Relaxed structures: In0.8125Ga0.1875As/In0.4375Al0.4375Ga0.125As on InP(001)

Each layer is strained to the substrate's lattice, and an alloy is one quasirandom cell.

A superlattice of the two layers (Al11As48Ga7In30), relaxed in r2SCAN:
96
Lattice="8.3226 0 0 0 8.3226 0 0 0 35.7961" pbc="T T T"
Ga 4.162 4.207 0.828
In 8.307 4.202 0.788
In 4.168 8.283 0.802
In 8.306 8.274 0.838
As 2.164 4.17 2.24
As 6.148 4.274 2.304
As 6.214 8.198 2.428
As 2.095 8.32 2.362
In 6.204 2.112 3.82
In 2.119 2.123 3.856
In 2.108 6.205 3.869
Ga 6.195 6.196 3.863
As 8.314 2.084 5.349
As 8.216 6.224 5.276
As 4.25 6.144 5.394
As 4.172 2.177 5.465
Ga 4.182 4.174 6.888
In 8.305 4.174 6.889
In 4.178 8.305 6.897
In 8.299 8.298 6.89
As 2.181 4.173 8.333
As 6.142 4.161 8.362
As 6.232 0.001 8.486
As 2.085 8.316 8.454
In 2.122 2.124 9.989
In 6.205 2.123 9.994
In 2.121 6.204 9.985
In 6.203 6.201 9.99
As 8.314 2.101 11.521
As 8.321 6.218 11.499
As 4.175 2.176 11.639
As 4.163 6.15 11.619
Ga 4.18 4.177 13.078
In 8.297 4.173 13.107
In 4.182 8.312 13.1
In 8.291 8.307 13.065
As 2.194 4.16 14.504
As 2.067 0.007 14.605
As 6.123 4.241 14.606
As 6.244 8.233 14.71
In 2.126 2.114 16.122
In 2.118 6.214 16.11
Ga 6.194 6.208 16.111
In 6.198 2.105 16.157
As 8.224 6.127 17.517
As 0.019 2.185 17.651
As 4.252 6.253 17.655
As 4.142 2.064 17.788
Al 4.165 4.194 19.039
Al 8.319 4.197 19.024
In 0.001 8.278 19.038
Al 4.166 8.285 19.096
As 6.246 4.169 20.354
As 2.077 4.283 20.388
As 2.169 8.211 20.547
As 6.158 8.321 20.513
In 2.095 2.139 21.943
In 6.233 2.142 21.999
Al 2.094 6.188 21.955
In 6.232 6.187 22.009
As 0.123 6.145 23.433
As 0.018 2.18 23.54
As 4.038 6.125 23.453
As 4.148 2.184 23.561
Ga 0.048 4.195 24.95
Al 4.131 4.188 24.95
In 0.045 8.292 24.954
In 4.12 8.285 24.955
As 6.238 4.276 26.267
As 2.101 4.171 26.386
As 6.245 8.221 26.465
As 2.081 0.005 26.584
Ga 2.092 2.139 27.84
In 6.226 2.141 27.827
Al 2.093 6.2 27.833
Al 6.232 6.193 27.82
As 0.004 6.127 29.151
As 4.159 6.216 29.218
As 4.052 2.098 29.332
As 0.106 2.185 29.267
Al 4.123 8.287 30.623
Al 0.043 4.193 30.66
Al 4.125 4.19 30.653
In 0.047 8.284 30.666
As 6.243 4.16 31.922
As 6.123 0.004 32.022
As 2.087 4.269 32.073
As 2.213 8.217 32.172
In 6.204 6.209 33.547
In 2.12 2.113 33.607
In 6.202 2.118 33.553
Al 2.118 6.209 33.592
As 0.087 6.254 34.966
As 8.296 2.062 35.095
As 4.075 6.131 35.088
As 4.189 2.195 35.216
